Relaxed structures: AuMo on amorphous HfO2

The learned potential PET-MAD made the oxide and the electrode by melting and quenching. DFT then relaxed the atoms toward forces of 0.1 eV/Å.

A periodic stack of oxide and electrode (Au37Hf42Mo37O84), relaxed in r2SCAN:
200
Lattice="10.5 0 0 0 10.5 0 0 0 27.2242" pbc="T T T"
O 10.283 10.141 0.049
Hf 3.757 5.775 0.119
Hf 5.265 0.271 0.248
O 8.725 3.103 0.193
O 6.88 9.339 0.704
Hf 6.762 7.142 0.855
O 1.05 2.326 1.016
O 0.01 7.839 1.148
O 5.412 5.822 1.518
O 0.442 4.822 1.611
O 2.969 6.982 1.58
O 3.282 4.379 1.654
O 4.369 9.682 1.655
O 1.712 10.105 1.681
O 8.716 0.689 1.893
O 5.973 1.24 2.042
Hf 10.257 9.664 2.135
O 8.335 6.413 2.179
Hf 1.76 3.465 2.571
Hf 10.278 6.415 2.554
Hf 2.98 8.742 2.644
Hf 6.946 9.852 2.703
O 6.398 7.925 2.772
Hf 4.277 5.508 3.132
O 8.715 8.789 3.197
O 2.765 1.857 3.394
O 0.939 7.965 3.503
Hf 4.763 1.646 3.567
Hf 9.009 1.782 3.682
O 5.063 3.652 3.693
O 0.023 0.38 3.797
O 0.091 3.166 3.818
O 2.381 4.902 4.047
O 3.973 7.4 3.967
O 5.419 10.263 4.049
Hf 7.724 7.12 4.143
O 7.858 3.275 4.42
O 6.124 5.862 4.409
O 9.482 5.876 4.434
O 2.462 9.853 4.429
O 7.882 0.353 4.7
Hf 1.491 1.214 5.028
O 5.553 1.879 5.502
Hf 6.111 3.916 5.45
O 6.658 8.245 5.52
Hf 1.332 8.484 5.46
Hf 9.453 4.151 5.567
O 9.84 1.89 5.737
Hf 4.799 7.272 5.764
O 9.78 8.502 5.808
O 2.333 2.765 5.95
O 4.461 5.113 6.039
Hf 6.006 10.324 5.995
Hf 2.434 4.759 6.069
O 2.458 6.969 6.126
O 4.377 9.194 6.227
Hf 9.291 10.424 6.272
O 7.724 4.915 6.387
O 0.956 10.344 6.432
O 0.501 4.753 6.745
O 7.579 10.269 7.358
Au 9.617 7.829 8.025
Mo 8.023 4.773 8.381
Au 4.391 8.647 8.398
Au 4.27 0.913 8.496
Au 6.716 7.259 8.561
Au 8.563 2.186 8.723
Au 5.824 3.178 8.719
Mo 10.264 4.603 8.681
Au 4.197 5.864 8.662
Au 0.12 0.373 8.778
Au 2.974 3.439 8.864
Mo 8.01 9.79 9.428
Au 1.269 6.851 9.544
Au 2.229 9.533 9.755
Mo 8.909 6.412 10.161
Au 0.819 2.757 10.46
Mo 6.195 5.259 10.706
Au 5.523 10.11 10.675
Mo 3.889 7.653 10.778
Mo 9.908 8.74 10.754
Mo 9.178 0.758 11.008
Au 3.531 1.744 11.087
Au 8.746 3.802 11.156
Mo 2.818 5.148 11.151
Mo 6.867 7.632 11.28
Au 6.666 1.98 11.514
Mo 0.402 5.561 11.934
Au 1.353 0.282 11.953
Mo 1.792 7.824 12.4
Mo 7.727 9.796 12.524
Mo 4.65 6.34 12.626
Au 4.753 3.619 12.659
Mo 9.032 7.329 12.916
Mo 7.293 5.218 13.013
Mo 4.324 9.152 13.008
Mo 1.346 2.737 13.224
Au 8.901 1.947 13.475
Mo 9.997 9.824 13.627
Au 3.887 1.25 13.833
Mo 2.289 5.074 13.779
Mo 9.933 4.501 14.037
Mo 6.323 7.789 14.111
Mo 2 9.834 14.528
Au 6.416 0.369 14.556
Mo 0.45 7.273 14.753
Mo 3.361 7.252 14.78
Mo 5.183 5.17 14.979
Au 6.962 3.155 15.057
Mo 0.504 1.879 15.282
Mo 8.118 6.079 15.396
Mo 8.397 8.772 15.402
Au 3.071 3.234 15.589
Mo 4.339 9.369 15.671
Mo 0.96 5.167 16.14
Mo 0.243 9.701 16.341
Au 8.492 0.946 16.438
Mo 9.422 3.615 16.361
Mo 5.976 7.12 16.475
Mo 2.103 8.048 16.829
Au 2.57 0.709 16.972
Au 5.253 1.421 17.019
Mo 3.501 5.773 17.102
Mo 5.289 4.117 17.224
Au 9.761 7.226 17.366
Au 6.694 9.606 17.478
Au 7.66 5.457 18.036
Au 0.121 1.62 18.22
Au 7.553 2.723 18.332
Au 2.44 3.404 18.335
Au 4.287 8.397 18.432
Au 10.237 4.481 18.729
Au 1.196 9.609 19.007
Au 1.599 6.722 19.079
Au 5.163 5.809 19.282
O 5.723 1.891 20.157
O 8.431 0.175 20.45
Hf 4.357 3.248 20.466
O 5.846 9.202 20.748
O 0.237 5.339 20.895
O 7.712 6.785 21.029
Hf 6.617 0.441 21.182
O 2.996 4.707 21.234
O 4.957 6.762 21.208
Hf 1.291 3.634 21.262
Hf 10.127 0.153 21.378
O 2.937 2.135 21.372
O 10.446 2.136 21.652
O 1.635 10.053 21.728
O 5.409 4.15 22.01
Hf 9.284 6.198 21.987
Hf 6.396 7.85 22.09
O 9.948 8.53 22.104
O 7.396 1.741 22.641
O 8.752 4.301 22.642
Hf 4.064 5.744 22.64
Hf 3.144 0.608 22.793
O 5.087 0.614 22.788
Hf 1.368 8.356 22.908
O 2.292 6.594 23.044
Hf 6.93 3.592 23.133
O 7.194 9.632 23.065
O 1.081 3.73 23.263
O 9.766 0.428 23.357
O 8.02 7.173 23.587
O 3.082 9.214 23.633
O 10.426 6.415 23.737
O 5.041 7.302 23.735
Hf 9.907 2.5 23.765
Hf 8.961 9.033 24.091
O 3.491 4.574 24.231
Hf 6.575 0.752 24.399
O 2.697 1.56 24.432
O 5.592 2.64 24.598
Hf 1.474 5.298 24.596
O 0.528 8.904 24.584
O 7.097 4.846 24.688
O 8.117 2.411 24.869
O 9.974 4.197 25.094
Hf 8.803 6.028 25.181
Hf 4.055 8.335 25.23
O 8.142 10.343 25.398
Hf 3.735 2.976 25.454
O 5.216 10.013 25.529
O 2.586 6.835 25.811
O 0.108 1.801 25.877
O 9.118 7.914 25.858
Hf 6.933 3.696 26.335
O 2.118 4.084 26.279
O 0.247 5.989 26.353
O 2.393 9.343 26.403
Hf 0.672 8.013 26.465
O 6.693 1.54 26.706
O 4.98 4.148 26.692
O 5.095 7.283 26.705
Hf 8.806 1.088 26.848
O 7.675 5.655 26.915
O 3.61 1.456 27.028
Hf 0.135 3.809 27.027
Hf 1.689 0.635 27.063

A periodic stack of oxide and electrode (Au37Hf42Mo37O84), relaxed in r2SCAN:
200
Lattice="10.5 0 0 0 10.5 0 0 0 26.9821" pbc="T T T"
O 9.045 7.715 0.205
O 4.549 0.79 0.309
Hf 6.531 0.013 0.431
O 6.569 8.498 0.456
O 0.821 5.277 0.659
Hf 2.31 6.93 0.862
O 3.485 8.612 1.105
O 3.722 2.955 1.397
O 2.138 0.521 1.646
O 9.328 2.993 1.713
O 3.983 6.129 1.705
O 6.567 6.273 1.728
O 7.955 0.659 1.834
O 6.101 3.388 1.809
Hf 10.442 1.085 1.875
Hf 5.232 7.959 1.91
Hf 9.773 7.93 2.086
Hf 3.885 1.042 2.316
O 5.579 10.021 2.277
Hf 0.11 4.444 2.383
O 1.137 7.044 2.527
O 9.193 5.985 2.551
O 10.245 9.792 2.609
Hf 4.248 4.376 2.725
O 0.993 2.572 2.851
Hf 7.656 2.659 2.895
O 8.021 8.276 3.063
O 2.263 4.751 3.164
Hf 7.373 6.184 3.628
Hf 7.595 10.166 3.8
O 6.277 1.457 3.917
O 5.622 7.536 3.878
O 3.75 2.527 3.952
O 3.506 10.492 4.011
O 8.926 1.368 4.108
O 8.157 4.217 4.055
O 5.572 4.893 4.202
O 0.265 4.517 4.493
Hf 1.899 3.11 4.632
Hf 1.608 6.285 4.708
O 0.644 8.194 4.737
O 3.067 7.728 5.015
O 1.229 1.155 5.105
Hf 2.089 9.648 5.231
Hf 4.897 0.949 5.344
O 8.385 6.698 5.305
O 6.135 9.801 5.25
O 8.784 9.71 5.424
O 2.926 4.815 5.563
Hf 4.913 8.171 5.666
Hf 9.856 0.934 5.916
Hf 9.134 4.708 5.955
Hf 5.29 4.599 6.174
Hf 9.709 8.039 6.183
O 0.23 6.199 6.278
O 3.756 9.867 6.4
O 5.061 2.555 6.475
O 7.186 4.469 6.47
O 9.685 2.83 6.58
O 5.291 6.575 6.696
O 0.607 9.813 6.684
Au 2.397 3.537 7.458
Au 6.989 1.31 7.764
Au 7.319 7.393 8.128
Mo 0.409 9.693 8.712
Mo 9.426 2.262 8.845
Au 8.371 4.966 8.851
Mo 9.916 7.491 9.042
Au 4.391 2.042 9.08
Au 1.582 1.761 9.212
Au 0.62 4.835 9.184
Au 3.248 9.895 9.197
Mo 8.672 10.256 9.252
Au 5.942 9.423 9.415
Au 2.059 7.307 9.487
Au 3.523 4.915 9.783
Au 6.148 3.982 10.244
Au 5.642 6.729 10.476
Mo 7.111 1.341 10.617
Mo 8.04 8.129 10.729
Mo 8.764 3.281 10.996
Mo 10.128 1.037 11.102
Mo 4.745 0.49 11.347
Mo 0.039 8.688 11.285
Au 9.538 5.852 11.394
Au 3.691 8.345 11.544
Au 1.132 3.401 11.561
Mo 2.072 0.235 11.77
Mo 3.964 2.659 11.824
Au 1.717 6.484 12.249
Mo 7.961 10.145 12.39
Au 5.225 5.077 12.743
Mo 6.397 2.428 12.767
Au 7.09 7.269 13.11
Mo 7.891 4.665 13.392
Au 5.412 9.377 13.418
Mo 9.848 7.597 13.469
Au 9.077 1.968 13.587
Mo 10.36 10.083 13.749
Mo 1.525 1.727 13.751
Au 2.784 4.276 13.806
Mo 10.474 4.511 13.805
Mo 2.241 9.239 13.822
Mo 3.967 1.253 14.065
Au 3.91 7.02 14.331
Mo 6.74 0.976 15.019
Mo 1.291 6.461 14.989
Mo 7.727 9.192 15.13
Au 5.364 3.469 15.223
Mo 8.912 6.408 15.448
Mo 8.262 3.73 15.54
Au 6.241 6.111 15.52
Mo 0.249 2.749 15.748
Mo 4.491 9.962 15.86
Mo 0.201 8.62 15.971
Mo 1.923 0.222 16.066
Mo 9.229 0.389 16.078
Mo 2.701 3.177 16.369
Mo 0.103 5.138 16.663
Au 2.747 8.011 16.87
Au 3.929 5.545 16.995
Mo 4.459 1.557 17.078
Au 5.555 7.897 17.586
Au 6.827 10.368 17.593
Au 6.813 2.691 17.728
Au 8.513 8.072 17.686
Au 7.752 5.352 17.821
Au 9.531 2.404 18.043
Mo 1.756 1.862 18.126
Au 0.311 9.978 18.361
Au 0.558 7.147 18.489
Au 3.521 10.05 18.59
Au 1.857 4.614 18.72
Mo 4.708 3.768 18.994
Mo 5.592 5.771 19.402
O 8.663 1.953 20.112
O 6.622 9.835 20.189
O 1.462 1.867 20.337
Hf 8.097 4.089 20.294
O 4.966 2.078 20.603
O 4.408 7.236 20.637
Hf 3.196 1.122 20.945
O 7.166 5.812 20.949
Hf 7.003 1.101 20.982
O 4.578 4.704 20.983
O 1.79 5.186 21.103
O 0.055 10.162 21.053
Hf 5.158 9.004 21.203
O 9.855 3.849 21.272
Hf 10.213 1.629 21.442
O 6.983 3.186 21.647
O 9.58 6.888 21.588
O 3.446 9.835 21.69
Hf 3.321 6.092 21.907
Hf 10.482 8.636 22.236
Hf 0.19 5.348 22.281
Hf 5.089 3.296 22.408
O 8.468 0.919 22.462
O 5.953 0.451 22.594
O 1.569 7.312 22.6
O 3.403 2.108 22.719
Hf 7.665 6.735 22.717
O 6.047 8.11 22.78
O 0.641 1.863 23.242
O 8.74 8.519 23.204
O 3.62 4.521 23.323
O 8.794 5.182 23.459
O 6.147 5.309 23.627
O 3.836 7.044 23.764
O 1.114 4.614 23.916
O 6.074 2.705 24.143
O 0.537 9.328 24.145
Hf 7.208 0.952 24.192
Hf 2.275 2.879 24.259
O 8.701 2.44 24.622
Hf 2.012 7.775 24.639
Hf 7.573 4.093 24.666
Hf 5.32 8.398 24.698
O 0.08 6.868 24.853
Hf 4.429 5.36 25.032
O 7.498 7.427 24.972
Hf 10.378 1.262 25.096
Hf 9.307 8.471 25.212
O 3.46 9.125 25.241
O 2.122 1.082 25.282
O 6.165 10.066 25.299
O 8.762 10.423 25.3
O 3.725 3.511 25.656
O 0.583 3.06 25.756
Hf 0.167 5.019 25.773
O 2.57 6.154 25.878
O 5.237 6.941 26.064
O 6.114 4.622 26.193
O 8.668 5.054 26.179
O 6.829 1.786 26.455
O 1.336 8.431 26.67
Hf 2.388 10.223 26.749
Hf 7.227 6.511 26.826
Hf 5.216 2.856 26.928
O 0.262 0.497 26.975

A periodic stack of oxide and electrode (Au37Hf42Mo37O84), relaxed in r2SCAN:
200
Lattice="10.5 0 0 0 10.5 0 0 0 26.8062" pbc="T T T"
O 1.356 0.924 0.126
Hf 1.031 4.405 0.343
Hf 6.267 9.357 0.63
O 7.794 2.836 0.765
O 9.961 5.679 0.999
O 2.075 6.117 1.056
O 7.427 5.468 1.168
O 10.327 3.036 1.297
O 4.721 6.124 1.251
O 7.774 7.936 1.328
O 10.099 9.315 1.306
O 4.902 2.536 1.394
O 4.461 10.445 1.35
O 2.711 3.702 1.487
Hf 0.091 0.956 1.656
Hf 1.129 7.947 1.664
O 2.158 9.658 1.834
Hf 6.636 1.6 1.947
Hf 8.678 4.164 2.119
O 5.455 8.375 2.239
O 7.418 10.274 2.228
Hf 6.468 6.624 2.538
Hf 3.344 5.544 2.729
O 1.506 1.617 2.806
Hf 8.882 9.005 2.939
Hf 3.494 2.226 3.048
O 2.689 7.648 3.144
Hf 3.897 9.375 3.056
O 8.075 2.425 3.23
O 0.008 7.707 3.312
O 10.001 0.148 3.502
O 5.342 1.264 3.568
O 4.325 3.946 3.597
O 7.2 4.94 3.653
O 9.666 4.687 3.848
O 7.881 7.485 3.942
O 4.916 6.351 3.982
O 1.854 5.386 4.089
O 3.15 0.406 4.169
Hf 1.163 0.737 4.709
O 5.057 9.152 4.821
O 2.357 2.752 5.002
Hf 5.659 4.47 5.029
Hf 1.375 7.419 4.958
O 10.349 2.246 5.14
Hf 8.325 2.197 5.247
Hf 0.663 4.147 5.173
Hf 8.525 5.885 5.192
O 1.104 9.352 5.334
O 7.568 0.39 5.407
Hf 5.601 0.551 5.502
O 6.361 2.693 5.555
O 10.462 6.235 5.825
O 6.584 6.082 5.948
Hf 4.95 7.464 5.92
O 3.052 7.321 5.982
O 8.695 4.064 6.288
O 4.211 4.705 6.35
O 4.244 1.511 6.687
Hf 3.147 3.223 6.945
O 1.26 3.991 7.081
Au 1.78 0.24 7.615
Au 5.626 9.3 8.027
Au 9.763 1.278 8.203
Au 7.807 6.664 8.255
Au 8.371 9.373 8.398
Mo 8.836 3.966 8.516
Mo 4.634 1.314 8.713
Au 5.967 4.004 8.655
Au 4.953 6.68 8.677
Au 0.47 8.753 8.911
Mo 7.102 1.353 8.96
Mo 0.719 3.535 9.019
Mo 10.35 6.061 9.001
Au 2.539 5.761 9.578
Au 3.214 9.009 9.582
Mo 3.417 3.178 10.016
Mo 2.182 1.156 10.161
Au 6.436 7.959 10.637
Mo 7.791 5.194 10.695
Mo 9.114 7.637 10.829
Mo 5.138 0.004 10.926
Mo 9.06 2.374 10.887
Mo 6.168 2.582 10.952
Mo 7.804 10.37 10.989
Mo 0.004 4.913 11.102
Au 5.067 5.215 11.162
Au 1.313 7.562 11.413
Au 0.008 10.379 11.573
Mo 0.944 2.529 11.859
Au 4.011 7.638 12.061
Mo 3.042 10.319 12.314
Mo 3.978 2.062 12.465
Au 2.72 4.545 12.537
Mo 8.406 3.927 12.796
Mo 6.906 1.403 12.998
Mo 6.951 6.655 13.023
Mo 9.464 6.828 13.049
Mo 5.997 9.221 13.28
Mo 8.477 9.278 13.264
Au 5.791 4.045 13.547
Au 9.588 1.562 13.81
Au 0.839 9.072 13.959
Au 0.273 4.495 14.077
Au 2.02 6.631 14.152
Au 1.888 1.369 14.294
Mo 4.879 1.068 14.525
Mo 4.747 6.409 14.562
Au 3.576 9.042 14.876
Mo 3.605 3.476 15.226
Mo 7.762 5.808 15.151
Au 7.435 0.191 15.505
Au 7.433 2.961 15.529
Mo 6.363 8.021 15.517
Au 9.3 8.068 15.742
Au 0.02 0.196 16.102
Au 10.089 3.025 16.276
Mo 5.531 4.826 16.38
Mo 2.428 5.354 16.557
Mo 1.497 8.204 16.745
Mo 2.261 2.319 16.916
Au 10.221 5.702 16.995
Au 5.179 1.928 17.136
Au 4.242 7.29 17.229
Au 3.023 10.316 17.553
Au 5.648 9.719 17.679
Au 7.105 7.089 17.924
Au 8.285 9.826 18.038
Au 7.873 4.419 18.051
Mo 3.692 4.095 18.174
Mo 1.125 3.713 18.494
Au 9.987 1.542 18.589
Mo 0.459 9.526 18.596
Mo 1.829 6.789 18.656
Mo 9.728 7.62 18.872
O 4.226 4.161 20.111
O 3.193 7.607 20.201
O 0.465 6.712 20.317
O 6.169 6.335 20.442
O 1.342 3.15 20.509
O 1.024 9.92 20.604
O 5.49 9.517 20.709
O 8.713 8.035 20.785
Hf 7.355 4.762 20.943
O 6.596 2.921 20.984
Hf 4.151 6.027 21.034
Hf 6.752 8.129 21.231
Hf 0.701 1.34 21.25
Hf 0.746 4.94 21.268
Hf 3.593 9.251 21.418
O 3.129 0.889 21.537
O 9.266 4.511 21.454
Hf 0.111 8.298 21.619
Hf 4.491 2.827 21.682
O 9.287 1.282 21.762
O 2.569 5.383 22.125
O 4.898 7.524 22.341
Hf 7.45 1.704 22.419
O 5.24 4.645 22.452
O 1.96 8.489 22.565
O 5.414 1.488 22.78
O 7.577 5.769 22.791
O 0.022 6.578 22.976
O 0.619 3.939 23.094
O 7.182 8.771 23.135
O 1.184 1.338 23.263
O 3.362 3.027 23.4
O 10.069 9.25 23.354
O 4.234 9.699 23.397
O 7.685 3.298 23.604
Hf 3.235 0.934 23.676
Hf 9.434 4.904 23.752
Hf 2.211 4.728 24.109
O 7.57 0.702 24.166
Hf 6.292 4.908 24.183
Hf 5.498 8.353 24.189
O 2.661 6.76 24.524
Hf 1.173 8.139 24.48
Hf 8.611 9.496 24.667
O 1.966 10.077 24.83
O 5.339 6.489 24.977
Hf 0.473 1.595 25.142
O 9.567 3.017 25.183
O 0.545 5.306 25.316
O 8.065 5.455 25.258
O 5.876 3.344 25.515
Hf 7.707 2.181 25.637
O 9.814 7.961 25.588
O 3.85 1.184 25.654
O 1.822 3.074 25.674
O 7.119 8.516 25.707
O 3.512 4.808 25.799
O 9.396 0.509 25.879
O 4.564 8.717 26.132
Hf 3.67 6.743 26.375
Hf 4.066 2.998 26.484
O 2.03 8.204 26.522
Hf 8.617 6.7 26.704
Hf 2.924 10.104 26.731
O 6.663 0.721 26.774

A periodic stack of oxide and electrode (Au37Hf42Mo37O84), relaxed in r2SCAN:
200
Lattice="10.5 0 0 0 10.5 0 0 0 26.9326" pbc="T T T"
O 9.572 0.251 0.09
Hf 5.579 4.48 0.115
O 9.094 8.282 0.075
O 4.798 0.433 0.243
Hf 3.123 7.175 0.297
Hf 3.22 1.959 0.391
O 1.274 1.358 0.729
Hf 7.422 7.165 0.7
O 9.026 2.808 1.033
O 9.142 5.909 0.957
O 7.243 10.205 1.079
O 1.433 6.434 1.237
O 4.04 5.682 1.388
O 3.185 8.875 1.403
Hf 7.2 1.836 1.559
O 5.349 2.904 1.57
O 5.663 7.79 1.698
O 6.778 5.36 1.763
O 0.729 9.464 1.807
Hf 5.128 9.803 1.845
O 2.846 3.423 1.854
Hf 9.227 9.56 2.011
Hf 8.921 4.451 2.274
O 3.393 0.916 2.351
Hf 2.048 5.174 2.635
O 8.149 7.901 2.556
O 0.322 3.917 2.805
O 8.723 0.721 2.931
O 5.914 0.885 3.031
O 7.588 3.121 3.044
Hf 5.307 6.019 3.043
Hf 2.213 9.961 3.145
Hf 4.222 2.673 3.322
O 4.33 9.459 3.759
O 3.422 6.282 3.871
O 1.115 0.877 4.086
O 5.503 4.245 4.132
O 9.751 9.074 4.141
O 8.549 5.321 4.182
O 2.642 3.795 4.332
O 0.905 5.97 4.267
Hf 0.792 2.777 4.423
O 5.928 7.22 4.548
Hf 7.885 7.814 4.511
O 9.372 2.557 4.936
O 2.107 8.753 4.887
Hf 8.903 0.53 4.964
Hf 7.321 3.525 5.022
O 7.336 9.632 4.969
Hf 5.548 0.315 5.076
O 4.228 1.729 5.06
Hf 4.086 8.051 5.338
O 7.112 1.595 5.574
Hf 2.258 5.452 5.673
Hf 9.72 5.371 5.945
Hf 0.318 8.508 5.856
O 9.089 7.33 6.006
O 0.776 4.005 6.102
O 4.824 9.49 6.374
O 10.073 10.24 6.425
O 3.645 6.575 6.546
O 8.084 4.462 6.578
O 0.867 6.609 6.696
Au 7.033 7.513 8.115
Au 0.498 9.776 8.678
Au 4.398 1.252 8.751
Au 0.879 5.521 8.821
Au 4.625 6.226 8.786
Au 6.208 3.76 9.025
Au 7.216 1.185 9.134
Au 1.661 1.698 9.267
Au 8.591 5.305 9.314
Au 5.019 9.073 9.316
Mo 3.313 3.877 9.494
Au 2.378 8.05 9.612
Au 8.655 8.967 9.83
Au 9.679 1.099 10.408
Mo 0.012 3.706 10.611
Au 6.68 6.984 10.768
Mo 2.585 5.736 10.927
Au 3.132 10.361 11.033
Mo 4.952 4.853 11.191
Mo 10.234 6.837 11.182
Au 4.892 1.967 11.316
Mo 7.58 2.726 11.546
Mo 0.54 9.055 11.463
Au 6.619 10.123 11.462
Mo 2.241 3.097 11.647
Au 4.316 7.643 12.015
Mo 8.258 5.109 12.228
Mo 8.424 8.083 12.514
Mo 9.032 0.083 12.88
Mo 1.27 0.793 12.905
Mo 9.793 2.591 12.894
Mo 0.653 4.861 12.901
Mo 5.812 3.694 13.303
Mo 1.736 7.172 13.277
Au 3.434 4.917 13.491
Mo 7.017 1.362 13.594
Mo 2.833 9.442 13.659
Mo 6.434 6.537 13.757
Au 4 1.471 13.894
Au 5.731 9.316 13.928
Mo 9.514 6.356 14.131
Mo 1.544 2.967 14.423
Au 0.14 9.058 14.425
Mo 7.941 3.912 14.532
Mo 3.945 7.304 14.8
Mo 9.626 1.267 15.104
Mo 8.061 8.163 15.328
Mo 1.881 0.664 15.548
Mo 5.317 5.109 15.555
Mo 1.758 5.636 15.553
Mo 10.157 4.221 15.712
Au 5.776 2.373 15.902
Au 7.226 0.084 16.148
Mo 4.327 10.253 16.235
Mo 7.668 5.824 16.377
Mo 2.239 8.549 16.359
Mo 10.426 7.144 16.553
Mo 5.654 8.133 16.569
Au 3.15 3.314 16.705
Au 10.398 9.918 17.144
Au 0.42 2.237 17.522
Au 3.584 6.223 17.507
Au 8.288 3.32 17.58
Mo 8.233 8.453 17.979
Au 5.644 4.088 18.109
Au 1.076 4.918 18.112
Au 2.284 0.398 18.308
Au 4.972 1.314 18.382
Au 8.457 0.782 18.556
Mo 1.184 7.735 18.566
Au 9.074 5.915 18.721
Au 3.81 8.704 18.673
Au 6.239 6.604 18.82
Mo 6.394 9.444 18.849
O 0.444 8.804 20.242
Hf 0.178 0.364 20.456
O 0.639 2.353 20.574
O 5.608 2.062 20.687
O 1.533 5.811 20.744
Hf 7.52 1.99 20.874
O 7.95 3.845 20.892
O 3.452 7.861 20.88
O 6.198 9.367 21.01
O 3.211 3.89 21.069
O 5.64 5.681 21.218
Hf 0.101 7.096 21.419
O 8.564 7.477 21.415
O 8.874 0.317 21.497
Hf 3.652 5.919 21.499
O 3.383 0.522 21.728
Hf 1.139 3.869 21.719
Hf 7.514 5.565 21.827
Hf 4.189 2.421 22.022
Hf 4.309 9.241 21.988
O 9.894 5.285 22.244
O 0.704 0.367 22.433
Hf 7.551 8.892 22.469
O 7.448 1.746 22.919
O 0.924 7.825 22.984
O 10.354 3.006 23.123
O 2.378 2.715 23.185
O 2.406 5.374 23.177
O 4.217 7.072 23.182
O 7.062 7.061 23.284
Hf 9.495 1.131 23.415
O 4.923 3.629 23.487
O 7.484 4.416 23.648
O 5.749 9.182 23.585
Hf 2.226 0.726 23.741
O 3.059 9.355 23.682
O 4.479 1.182 23.944
O 8.632 9.765 24.02
Hf 9.384 4.498 24.184
Hf 2.376 7.366 24.174
Hf 6.462 2.582 24.533
O 9.649 6.426 24.728
Hf 3.096 4.14 24.765
Hf 5.705 7.046 24.754
O 0.463 0.72 24.962
O 8.874 2.335 25.025
Hf 4.774 10.153 25.226
O 6.613 0.676 25.367
O 4.493 5.532 25.546
O 2.054 5.902 25.673
O 4.069 8.115 25.661
O 2.788 0.289 25.803
O 1.913 2.974 25.905
O 4.396 3.076 26.031
O 1.378 8.181 26.027
O 6.591 8.476 26.033
Hf 8.024 9.886 25.957
O 10.272 4.386 26.063
O 6.804 5.946 26.159
Hf 0.018 6.441 26.449
Hf 10.375 2.414 26.475
O 6.906 3.14 26.477
Hf 1.046 10.078 26.718
